Relaxed structures from a DFT study of a vacancy of P in InP (F-43m)

They can include metastable forms and reference structures, such as a clean host or a free molecule. Learned potentials proposed many of the starting structures, and made any amorphous part.

A periodic cell (In108P107, charge +2, net moment 1 μB), relaxed in HSE06:
215
Lattice="0 0 17.7201 0 17.7203 0 -17.7203 0 0" pbc="T T T"
In -14.74 2.927 0.013
In -8.864 2.95 0.002
In -11.799 5.9 0.007
In -8.873 8.866 0.005
In -11.809 11.817 0.002
In -5.929 11.836 0.011
In -14.763 14.771 0.002
In -8.863 14.77 0.003
In -2.959 14.779 0.005
In -17.713 17.706 0.007
In -11.809 17.716 0.004
In -5.91 17.716 0.002
In -3.11 9.017 0.146
In -17.522 5.709 0.199
P -16.243 1.474 1.477
P -10.336 1.475 1.478
P -4.433 1.474 1.479
P -13.287 4.43 1.477
P -7.387 4.427 1.48
P -1.508 4.412 1.494
P -16.225 7.415 1.494
P -10.336 7.384 1.48
P -4.438 7.355 1.484
P -13.288 10.34 1.479
P -7.385 10.336 1.475
P -1.448 10.345 1.484
P -16.24 13.293 1.48
P -10.336 13.291 1.477
P -4.429 13.292 1.475
P -13.289 16.243 1.478
P -7.384 16.243 1.477
P -1.477 16.243 1.48
In -8.861 -0.001 2.956
In -17.707 2.927 2.98
In -11.809 2.947 2.959
In -5.91 2.951 2.956
In -14.74 5.894 2.98
In -8.864 5.905 2.957
In -2.95 5.914 2.993
In -11.808 8.863 2.956
In -5.925 8.872 2.971
In -0.007 8.857 2.993
In -14.764 11.817 2.956
In -8.863 11.818 2.958
In -2.965 11.832 2.971
In -17.718 14.771 2.957
In -11.812 14.768 2.956
In -5.911 14.77 2.958
In -14.761 17.716 2.959
In -2.956 17.715 2.956
P -13.289 1.476 4.431
P -7.383 1.477 4.43
P -1.483 1.47 4.436
P -16.243 4.43 4.433
P -10.336 4.429 4.431
P -4.433 4.427 4.432
P -13.284 7.39 4.436
P -7.385 7.378 4.432
P -16.241 10.34 4.432
P -10.336 10.338 4.43
P -4.429 10.336 4.43
P -13.29 13.29 4.43
P -7.384 13.291 4.43
P -1.471 13.292 4.432
P -16.242 16.243 4.431
P -10.337 16.244 4.43
P -4.431 16.243 4.43
P -1.476 7.383 4.451
In -5.909 -0.001 5.907
In -14.761 2.947 5.911
In -8.861 2.95 5.908
In -2.956 2.951 5.912
In -17.713 5.9 5.921
In -11.809 5.903 5.911
In -5.91 5.905 5.911
In -14.764 8.863 5.912
In -8.863 8.863 5.908
In -2.96 8.867 5.92
In -17.718 11.817 5.911
In -11.812 11.816 5.908
In -5.912 11.819 5.908
In -14.764 14.768 5.908
In -8.862 14.769 5.908
In -2.956 14.769 5.908
In -17.716 17.716 5.911
In -11.811 17.718 5.909
P -16.242 1.475 7.384
P -10.337 1.476 7.383
P -4.431 1.476 7.384
P -13.289 4.429 7.384
P -7.384 4.429 7.384
P -1.477 4.426 7.384
P -16.24 7.384 7.384
P -10.336 7.384 7.384
P -4.434 7.384 7.383
P -13.29 10.338 7.384
P -7.385 10.339 7.381
P -1.477 10.341 7.383
P -16.243 13.291 7.384
P -10.337 13.291 7.383
P -4.432 13.292 7.381
P -13.29 16.244 7.383
P -7.384 16.244 7.383
P -1.477 16.243 7.383
In -2.959 5.901 8.847
In -17.715 8.866 8.847
In -14.764 -0.001 8.859
In -8.862 -0.001 8.858
In -17.718 2.95 8.855
In -5.911 2.949 8.857
In -11.812 2.95 8.859
In -14.763 5.905 8.856
In -8.863 5.904 8.857
In -11.812 8.863 8.857
In -5.912 8.863 8.854
In -14.762 11.818 8.857
In -8.862 11.817 8.858
In -2.956 11.818 8.854
In -17.717 14.77 8.857
In -11.812 14.769 8.858
In -5.91 14.769 8.858
In -2.956 17.719 8.857
P -13.29 1.477 10.337
P -7.384 1.477 10.336
P -1.471 1.474 10.334
P -16.24 4.427 10.333
P -10.336 4.429 10.336
P -4.429 4.431 10.335
P -13.288 7.378 10.334
P -7.388 7.39 10.332
P -1.477 7.384 10.318
P -16.245 10.336 10.335
P -10.339 10.339 10.335
P -4.435 10.342 10.331
P -13.29 13.291 10.336
P -7.385 13.292 10.335
P -1.483 13.294 10.332
P -16.243 16.243 10.336
P -10.337 16.244 10.336
P -4.432 16.246 10.335
In -11.813 -0.001 11.81
In -8.863 2.949 11.808
In -2.965 2.935 11.794
In -14.764 2.951 11.81
In -11.809 5.905 11.81
In -5.929 5.895 11.791
In -0.004 5.911 11.775
In -14.749 8.872 11.795
In -8.866 8.863 11.808
In -2.952 8.859 11.773
In -17.709 11.835 11.792
In -11.812 11.819 11.808
In -5.911 11.818 11.808
In -14.762 14.77 11.808
In -8.862 14.769 11.81
In -2.956 14.773 11.808
In -17.718 17.716 11.81
In -5.912 17.718 11.808
P -16.241 1.474 13.287
P -10.336 1.476 13.289
P -4.429 1.476 13.291
P -13.288 4.427 13.287
P -7.385 4.431 13.291
P -1.448 4.422 13.281
P -16.236 7.355 13.282
P -10.337 7.384 13.286
P -4.445 7.416 13.275
P -13.289 10.336 13.291
P -7.389 10.342 13.285
P -1.509 10.351 13.276
P -16.245 13.292 13.291
P -10.339 13.292 13.288
P -4.435 13.296 13.285
P -13.29 16.243 13.289
P -7.385 16.246 13.288
P -1.477 16.244 13.286
In -3.11 5.759 14.609
In -17.575 9.015 14.611
In -8.863 -0.002 14.764
In -5.925 2.935 14.755
In -0.007 2.913 14.769
In -11.808 2.951 14.764
In -14.727 5.914 14.769
In -8.873 5.901 14.76
In -11.8 8.867 14.76
In -5.948 8.859 14.768
In -14.749 11.832 14.755
In -8.866 11.818 14.764
In -2.952 11.854 14.768
In -17.715 14.779 14.76
In -11.812 14.769 14.764
In -5.912 14.773 14.764
In -14.764 17.715 14.764
In -2.96 17.707 14.76
P -13.284 1.47 16.237
P -7.385 1.475 16.248
P -1.476 1.455 16.244
P -16.226 4.412 16.212
P -10.336 4.426 16.243
P -13.269 7.383 16.244
P -7.402 7.384 16.243
P -10.337 10.341 16.243
P -4.445 10.352 16.211
P -13.288 13.292 16.248
P -7.388 13.295 16.237
P -1.477 13.309 16.243
P -16.24 16.243 16.243
P -10.337 16.243 16.243
P -4.434 16.244 16.243
P -4.438 4.423 16.272
P -16.236 10.345 16.271
In -2.95 2.913 17.712
In -5.945 5.911 17.716
In -14.727 8.857 17.712
In -0.004 11.852 17.716

A periodic cell (In108P107, charge +2, net moment 1 μB), relaxed in HSE06:
215
Lattice="0 0 17.7201 0 17.7203 0 -17.7203 0 0" pbc="T T T"
In -2.983 2.967 0.021
In -5.91 5.91 -0.001
In -8.847 8.873 0.002
In -2.956 8.86 0.002
In -5.881 11.849 0.007
In -14.726 14.782 0.012
In -8.855 14.775 0.005
In -2.879 15.056 0.288
P -4.406 1.425 1.468
P -16.227 1.49 1.502
P -10.332 1.48 1.477
P -13.284 4.437 1.482
P -7.367 4.413 1.478
P -1.48 4.43 1.472
P -16.249 7.382 1.477
P -10.324 7.383 1.477
P -4.433 7.383 1.477
P -13.284 10.327 1.471
P -1.479 10.335 1.482
P -7.366 10.353 1.477
P -16.224 13.273 1.452
P -10.332 13.285 1.477
P -4.406 13.34 1.49
P -13.255 16.243 1.477
P -7.376 16.242 1.478
In -2.879 17.431 2.663
In -5.883 2.922 2.946
In -8.847 5.897 2.95
In -2.956 5.908 2.949
In -2.982 11.8 2.931
In -14.726 17.708 2.938
In -8.855 17.715 2.945
In -0.046 2.938 2.965
In -11.807 2.954 2.953
In -14.781 5.9 2.952
In -11.81 8.846 2.956
In -5.909 8.86 2.954
In -0.003 8.855 2.953
In -14.738 11.786 2.966
In -8.864 11.802 2.955
In -5.93 14.744 2.976
In -11.791 14.757 2.962
In -17.513 14.532 3.188
P -1.531 1.327 4.281
P -13.293 1.476 4.43
P -7.38 1.468 4.423
P -16.263 4.409 4.42
P -10.333 4.426 4.429
P -4.422 4.412 4.417
P -13.299 7.371 4.429
P -7.378 7.375 4.43
P -1.479 7.378 4.429
P -16.245 10.33 4.433
P -10.34 10.325 4.434
P -4.435 10.335 4.435
P -13.284 13.285 4.435
P -7.406 13.275 4.445
P -10.332 16.243 4.435
P -4.406 16.23 4.38
P -16.224 16.268 4.447
P -1.519 13.256 4.464
In -2.948 2.872 5.823
In -11.807 0.002 5.905
In -0.047 0.014 5.89
In -8.852 2.95 5.901
In -14.777 2.952 5.904
In -11.813 5.902 5.905
In -5.897 5.894 5.9
In -0.008 5.894 5.903
In -14.766 8.85 5.911
In -8.856 8.852 5.909
In -2.956 8.855 5.902
In -17.711 11.782 5.938
In -11.806 11.804 5.916
In -5.915 11.809 5.911
In -14.738 14.754 5.934
In -8.864 14.765 5.918
In -2.982 14.789 5.92
In -5.881 17.713 5.871
P -1.495 4.382 7.336
P -16.263 1.466 7.364
P -10.333 1.475 7.381
P -4.422 1.461 7.366
P -13.297 4.424 7.378
P -7.38 4.425 7.379
P -16.253 7.373 7.382
P -10.339 7.378 7.384
P -4.429 7.376 7.38
P -13.295 10.331 7.389
P -7.384 10.329 7.39
P -1.487 10.325 7.395
P -16.245 13.287 7.39
P -10.34 13.286 7.395
P -4.435 13.285 7.385
P -13.284 16.249 7.393
P -7.366 16.243 7.367
P -1.479 16.238 7.385
In -5.897 2.949 8.844
In -0.008 2.953 8.845
In -2.948 5.887 8.836
In -8.847 17.718 8.847
In -14.781 0.002 8.853
In -11.813 2.953 8.854
In -14.767 5.905 8.857
In -8.856 5.905 8.857
In -11.811 8.857 8.863
In -5.901 8.857 8.863
In 0 8.854 8.866
In -14.766 11.809 8.87
In -8.856 11.811 8.868
In -2.956 11.818 8.865
In -11.811 14.764 8.874
In -5.909 14.766 8.86
In -0.004 14.767 8.864
In -2.956 17.718 8.86
P -13.298 1.475 10.326
P -7.378 1.476 10.328
P -1.479 1.475 10.333
P -16.254 4.427 10.328
P -10.339 4.43 10.332
P -4.428 4.427 10.329
P -13.296 7.383 10.337
P -7.383 7.383 10.337
P -1.491 7.383 10.337
P -16.253 10.338 10.346
P -10.339 10.336 10.342
P -4.429 10.34 10.344
P -13.299 13.291 10.349
P -7.378 13.289 10.345
P -1.479 13.29 10.341
P -16.249 16.243 10.338
P -10.324 16.243 10.337
P -4.433 16.243 10.337
In -11.811 0.004 11.798
In -5.91 0.001 11.81
In -0.004 0.003 11.809
In -14.766 2.96 11.803
In -8.856 2.957 11.802
In -2.956 2.951 11.805
In -11.811 5.911 11.809
In -5.9 5.913 11.807
In -0.001 5.916 11.804
In -14.767 8.863 11.814
In -8.856 8.863 11.815
In -2.948 8.884 11.833
In -11.813 11.815 11.818
In -5.897 11.82 11.825
In -0.008 11.817 11.825
In -14.781 14.768 11.82
In -8.847 14.77 11.823
In -2.956 14.771 11.812
P -16.245 1.479 13.285
P -10.339 1.48 13.279
P -4.436 1.48 13.289
P -13.295 4.435 13.285
P -7.384 4.437 13.283
P -1.488 4.44 13.279
P -16.254 7.391 13.292
P -10.339 7.388 13.29
P -4.428 7.391 13.293
P -13.297 10.342 13.296
P -7.38 10.341 13.294
P -1.495 10.384 13.338
P -16.263 13.3 13.31
P -10.333 13.291 13.294
P -4.422 13.303 13.308
P -13.284 16.238 13.283
P -7.367 16.242 13.307
P -1.48 16.248 13.29
In -14.742 0.015 14.741
In -17.712 2.985 14.735
In -8.864 0.003 14.752
In -11.807 2.965 14.755
In -5.915 2.96 14.76
In -14.766 5.917 14.76
In -8.856 5.918 14.763
In -2.956 5.915 14.768
In -11.813 8.866 14.766
In -5.897 8.876 14.771
In -0.008 8.874 14.767
In -14.777 11.816 14.767
In -8.852 11.819 14.77
In -2.948 11.897 14.848
In -11.807 14.767 14.766
In -5.883 14.774 14.798
In -0.046 14.755 14.782
In -2.983 17.699 14.753
P -13.283 1.481 16.239
P -7.404 1.489 16.231
P -1.52 1.51 16.21
P -16.245 4.434 16.241
P -10.339 4.441 16.24
P -4.436 4.431 16.24
P -13.298 7.393 16.245
P -7.378 7.392 16.243
P -1.479 7.387 16.245
P -10.333 10.339 16.245
P -13.293 13.29 16.244
P -16.227 16.218 16.23
P -10.332 16.243 16.24
P -16.263 10.356 16.254
P -4.422 10.354 16.258
P -7.38 13.297 16.252
P -4.406 16.252 16.294
P -1.531 13.439 16.393
In -17.529 0.222 17.497
In -11.792 0.013 17.707
In -5.928 0.023 17.697
In -14.742 2.979 17.705
In -8.864 2.967 17.716
In -11.811 5.922 17.716
In -0.004 5.911 17.717
In -14.781 8.867 17.717
In -11.807 11.815 17.717
In -0.047 11.829 17.706

A periodic cell (In108P107, charge +1), relaxed in HSE06:
215
Lattice="0 0 17.7201 0 17.7203 0 -17.7203 0 0" pbc="T T T"
In -2.985 2.967 0.02
In -5.912 5.908 -0.001
In -14.783 8.867 -0.001
In -8.85 8.872 0.003
In -2.959 8.859 0.002
In -11.81 11.815 -0.001
In -5.883 11.849 0.006
In -14.729 14.781 0.012
In -8.857 14.774 0.006
In -2.872 15.059 0.283
P -4.406 1.427 1.466
P -16.235 1.485 1.501
P -10.334 1.481 1.477
P -13.289 4.435 1.481
P -7.368 4.414 1.477
P -1.481 4.431 1.472
P -16.25 7.383 1.476
P -10.327 7.383 1.477
P -4.434 7.384 1.476
P -13.286 10.329 1.471
P -1.481 10.336 1.48
P -7.367 10.355 1.476
P -16.227 13.274 1.451
P -10.333 13.287 1.476
P -4.403 13.345 1.485
P -13.258 16.243 1.477
P -7.376 16.244 1.476
In -2.872 17.438 2.662
In -5.885 2.921 2.947
In -2.959 5.908 2.95
In -2.984 11.801 2.929
In -14.729 17.708 2.939
In -8.857 17.714 2.946
In -0.047 2.94 2.966
In -11.81 2.952 2.953
In -14.783 5.9 2.953
In -8.85 5.896 2.95
In -11.813 8.846 2.957
In -5.911 8.859 2.953
In -0.006 8.855 2.954
In -14.742 11.785 2.968
In -8.866 11.803 2.955
In -5.929 14.746 2.973
In -11.794 14.756 2.964
In -17.519 14.537 3.183
P -1.529 1.332 4.284
P -13.295 1.477 4.43
P -7.381 1.469 4.422
P -16.264 4.412 4.421
P -10.335 4.427 4.428
P -4.424 4.413 4.416
P -13.3 7.373 4.429
P -7.38 7.376 4.429
P -1.481 7.38 4.429
P -16.246 10.331 4.432
P -10.341 10.327 4.433
P -4.436 10.337 4.433
P -13.285 13.286 4.434
P -7.405 13.278 4.442
P -10.333 16.244 4.433
P -4.403 16.235 4.375
P -16.227 16.269 4.446
P -1.519 13.258 4.462
In -2.951 2.874 5.826
In -11.81 0 5.905
In -0.048 0.015 5.893
In -8.855 2.949 5.901
In -14.78 2.952 5.904
In -11.815 5.901 5.906
In -5.9 5.894 5.901
In -0.011 5.894 5.905
In -14.768 8.849 5.913
In -8.858 8.851 5.909
In -2.959 8.855 5.902
In -17.713 11.782 5.938
In -11.809 11.802 5.917
In -5.917 11.809 5.911
In -14.742 14.751 5.935
In -8.866 14.765 5.917
In -2.984 14.791 5.919
In -5.883 17.714 5.871
P -1.496 4.384 7.336
P -16.264 1.468 7.364
P -10.335 1.475 7.38
P -4.424 1.463 7.365
P -13.298 4.425 7.378
P -7.382 4.426 7.379
P -16.255 7.375 7.382
P -10.341 7.379 7.383
P -4.431 7.377 7.379
P -13.297 10.332 7.388
P -7.386 10.331 7.389
P -1.489 10.326 7.394
P -16.246 13.288 7.389
P -10.341 13.287 7.393
P -4.436 13.287 7.383
P -13.286 16.249 7.391
P -7.367 16.244 7.365
P -1.481 16.24 7.384
In -5.901 2.948 8.846
In -0.011 2.952 8.847
In -2.951 5.886 8.838
In -8.85 17.717 8.848
In -14.783 0.001 8.853
In -11.815 2.952 8.855
In -14.77 5.905 8.858
In -8.859 5.904 8.857
In -11.814 8.857 8.863
In -5.904 8.856 8.864
In -0.003 8.852 8.868
In -14.768 11.807 8.871
In -8.858 11.811 8.869
In -2.959 11.818 8.865
In -11.813 14.763 8.874
In -5.911 14.767 8.86
In -0.006 14.766 8.865
In -2.959 17.718 8.861
P -13.3 1.475 10.326
P -7.38 1.477 10.328
P -1.481 1.477 10.332
P -16.255 4.428 10.328
P -10.341 4.43 10.332
P -4.431 4.428 10.329
P -13.297 7.383 10.337
P -7.386 7.384 10.336
P -1.493 7.384 10.336
P -16.255 10.338 10.345
P -10.341 10.337 10.341
P -4.431 10.341 10.343
P -13.3 13.291 10.347
P -7.38 13.291 10.344
P -1.481 13.291 10.34
P -16.25 16.244 10.336
P -10.327 16.243 10.337
P -4.434 16.244 10.336
In -11.814 0.003 11.8
In -5.912 0 11.812
In -0.007 0.002 11.808
In -14.769 2.959 11.803
In -8.859 2.956 11.804
In -2.96 2.951 11.806
In -11.814 5.91 11.81
In -5.904 5.911 11.809
In -0.004 5.915 11.805
In -14.77 8.862 11.815
In -8.859 8.863 11.815
In -2.951 8.882 11.834
In -11.815 11.814 11.818
In -5.9 11.819 11.826
In -0.011 11.815 11.825
In -14.783 14.767 11.82
In -8.85 14.77 11.824
In -2.959 14.77 11.812
P -16.248 1.478 13.285
P -10.342 1.48 13.28
P -4.438 1.481 13.288
P -13.297 4.435 13.285
P -7.387 4.437 13.283
P -1.489 4.44 13.28
P -16.255 7.392 13.291
P -10.341 7.388 13.29
P -4.431 7.391 13.292
P -13.298 10.342 13.295
P -7.382 10.341 13.294
P -1.496 10.384 13.336
P -16.264 13.299 13.308
P -10.335 13.292 13.293
P -4.424 13.304 13.306
P -13.289 16.239 13.285
P -7.368 16.243 13.306
P -1.481 16.248 13.289
In -14.748 0.015 14.744
In -17.714 2.984 14.736
In -8.866 0.002 14.755
In -11.81 2.964 14.756
In -5.918 2.959 14.761
In -14.769 5.917 14.761
In -8.859 5.916 14.764
In -2.96 5.914 14.769
In -11.815 8.865 14.767
In -5.901 8.874 14.772
In -0.011 8.873 14.767
In -14.78 11.816 14.768
In -8.855 11.818 14.771
In -2.951 11.894 14.846
In -11.81 14.767 14.768
In -5.885 14.773 14.799
In -0.047 14.754 14.78
In -2.985 17.7 14.752
P -13.287 1.48 16.24
P -7.405 1.489 16.23
P -1.521 1.508 16.211
P -16.248 4.435 16.241
P -10.342 4.44 16.24
P -4.438 4.432 16.238
P -13.3 7.394 16.244
P -7.38 7.392 16.243
P -1.481 7.388 16.243
P -10.335 10.34 16.245
P -13.295 13.29 16.243
P -16.235 16.219 16.235
P -10.334 16.243 16.239
P -16.264 10.355 16.252
P -4.424 10.354 16.257
P -7.381 13.298 16.251
P -4.406 16.254 16.292
P -1.529 13.436 16.388
In -17.551 0.207 17.513
In -11.794 0.011 17.709
In -5.928 0.022 17.698
In -14.748 2.976 17.705
In -8.866 2.965 17.718
In -11.814 5.92 17.716
In -0.007 5.912 17.718
In -0.048 11.827 17.705

A periodic cell (In108P107, net moment 1 μB), relaxed in HSE06:
215
Lattice="0 0 17.7201 0 17.7203 0 -17.7203 0 0" pbc="T T T"
In -11.8 -0.001 0
In -8.868 2.966 -0.001
In -2.977 2.955 0.023
In -11.814 5.921 -0.001
In -5.902 5.906 0.002
In -0.003 5.911 0.003
In -14.78 8.875 0.004
In -8.844 8.868 0.005
In -2.945 8.872 0.014
In -11.807 11.806 0.004
In -5.877 11.849 0.014
In -0.015 11.864 0.01
In -14.736 14.735 0.033
In -8.854 14.77 0.009
In -2.913 15.104 0.336
P -4.427 1.443 1.464
P -16.21 1.483 1.519
P -10.332 1.478 1.478
P -13.284 4.435 1.485
P -7.374 4.422 1.475
P -1.477 4.426 1.474
P -16.248 7.385 1.479
P -10.326 7.384 1.478
P -4.426 7.385 1.477
P -13.286 10.332 1.48
P -7.365 10.352 1.479
P -1.474 10.354 1.483
P -16.235 13.295 1.493
P -10.332 13.284 1.478
P -4.406 13.331 1.501
P -13.268 16.239 1.48
P -7.374 16.243 1.477
In -2.919 17.391 2.62
In -0.056 14.892 2.824
In -5.893 2.931 2.945
In -8.854 17.711 2.95
In -0.052 2.92 2.968
In -11.804 2.951 2.958
In -14.786 5.896 2.956
In -8.848 5.902 2.953
In -2.953 5.906 2.953
In -11.818 8.847 2.956
In -5.899 8.865 2.956
In -0.004 8.868 2.953
In -14.763 11.812 2.962
In -8.867 11.799 2.958
In -2.947 11.834 2.97
In -5.93 14.739 2.98
In -11.801 14.756 2.964
In -14.736 17.686 2.985
P -1.539 1.297 4.26
P -13.281 1.479 4.437
P -7.378 1.469 4.425
P -16.266 4.402 4.42
P -10.329 4.429 4.432
P -4.419 4.41 4.418
P -13.301 7.37 4.431
P -7.371 7.378 4.431
P -1.475 7.382 4.429
P -16.242 10.335 4.432
P -10.34 10.321 4.436
P -4.424 10.341 4.433
P -13.281 13.282 4.438
P -7.407 13.271 4.449
P -1.445 13.331 4.388
P -16.238 16.226 4.422
P -10.332 16.242 4.436
P -4.407 16.218 4.39
In -2.939 2.851 5.808
In -14.776 2.945 5.907
In -8.851 2.947 5.905
In -11.815 5.901 5.907
In -5.891 5.894 5.903
In -0.009 5.891 5.903
In -14.774 8.853 5.91
In -8.853 8.85 5.91
In -2.948 8.863 5.907
In -11.81 11.804 5.916
In -5.906 11.807 5.913
In 0 11.837 5.883
In -2.947 14.75 5.886
In -14.764 14.758 5.907
In -8.867 14.762 5.921
In -11.808 17.716 5.914
In -5.878 17.707 5.872
In -0.015 17.709 5.857
P -1.496 4.375 7.329
P -16.266 1.462 7.36
P -10.33 1.475 7.386
P -4.418 1.459 7.365
P -13.297 4.424 7.381
P -7.376 4.426 7.381
P -16.255 7.373 7.383
P -10.337 7.377 7.385
P -4.422 7.378 7.381
P -13.296 10.33 7.39
P -7.38 10.329 7.391
P -1.469 10.346 7.373
P -16.242 13.287 7.385
P -10.34 13.284 7.399
P -4.424 13.287 7.379
P -13.287 16.239 7.387
P -7.366 16.241 7.369
P -1.475 16.236 7.366
In -5.891 2.946 8.845
In -0.008 2.946 8.842
In -2.943 5.882 8.836
In -14.78 17.715 8.845
In -2.945 17.706 8.848
In -11.815 2.95 8.857
In -14.771 5.903 8.859
In -8.855 5.903 8.858
In -11.813 8.856 8.863
In -5.896 8.855 8.865
In -0.006 8.862 8.858
In -14.774 11.81 8.866
In -8.853 11.81 8.87
In -2.948 11.813 8.857
In -11.818 14.764 8.872
In -5.899 14.764 8.855
In -0.004 14.767 8.852
In -8.845 17.715 8.853
P -13.302 1.473 10.327
P -7.372 1.476 10.331
P -1.477 1.471 10.331
P -16.256 4.424 10.329
P -10.338 4.429 10.334
P -4.423 4.426 10.331
P -13.295 7.381 10.338
P -7.38 7.382 10.338
P -1.486 7.383 10.336
P -16.255 10.337 10.347
P -10.337 10.335 10.342
P -4.422 10.339 10.342
P -13.301 13.289 10.349
P -7.37 13.289 10.342
P -1.475 13.291 10.338
P -16.248 16.241 10.335
P -10.326 16.241 10.336
P -4.426 16.243 10.335
In -11.814 0.001 11.799
In -2.952 2.947 11.809
In -14.771 2.955 11.806
In -8.854 2.954 11.805
In -11.813 5.908 11.812
In -5.897 5.91 11.81
In -0.003 5.91 11.81
In -14.771 8.86 11.816
In -8.855 8.862 11.817
In -2.943 8.884 11.838
In -11.815 11.813 11.819
In -5.89 11.818 11.826
In -0.009 11.817 11.829
In -14.786 14.764 11.823
In -8.848 14.767 11.818
In -2.953 14.767 11.814
In -5.903 17.718 11.814
In -0.003 17.716 11.809
P -16.245 1.472 13.291
P -10.342 1.48 13.278
P -4.428 1.479 13.293
P -13.298 4.433 13.287
P -7.381 4.436 13.284
P -1.48 4.428 13.292
P -16.256 7.39 13.295
P -10.338 7.386 13.291
P -4.423 7.389 13.294
P -13.296 10.339 13.296
P -7.375 10.339 13.294
P -1.496 10.391 13.345
P -16.266 13.3 13.318
P -10.329 13.288 13.29
P -4.419 13.302 13.31
P -13.284 16.235 13.285
P -7.373 16.244 13.299
P -1.477 16.246 13.294
In -14.743 0.006 14.75
In -8.868 0.001 14.754
In -17.715 2.96 14.76
In -11.81 2.961 14.758
In -5.912 2.956 14.763
In -14.771 5.914 14.765
In -8.854 5.915 14.766
In -2.952 5.911 14.773
In -11.815 8.863 14.77
In -5.891 8.875 14.774
In -0.008 8.878 14.774
In -14.777 11.813 14.775
In -8.851 11.815 14.773
In -11.804 14.762 14.768
In -5.891 14.775 14.79
In -0.052 14.751 14.801
In -2.978 17.696 14.765
In -2.938 11.913 14.87
P -13.281 1.477 16.243
P -7.411 1.493 16.226
P -16.245 4.429 16.248
P -10.342 4.442 16.24
P -4.428 4.427 16.24
P -13.302 7.393 16.246
P -7.372 7.389 16.244
P -1.477 7.389 16.248
P -10.329 10.334 16.245
P -13.28 13.283 16.24
P -16.209 16.201 16.237
P -10.332 16.242 16.242
P -1.498 1.468 16.251
P -16.266 10.359 16.258
P -4.418 10.356 16.261
P -7.377 13.295 16.251
P -4.424 16.254 16.279
P -1.54 13.46 16.424
In -17.518 0.152 17.567
In -5.932 0.026 17.693
In -14.744 2.969 17.713
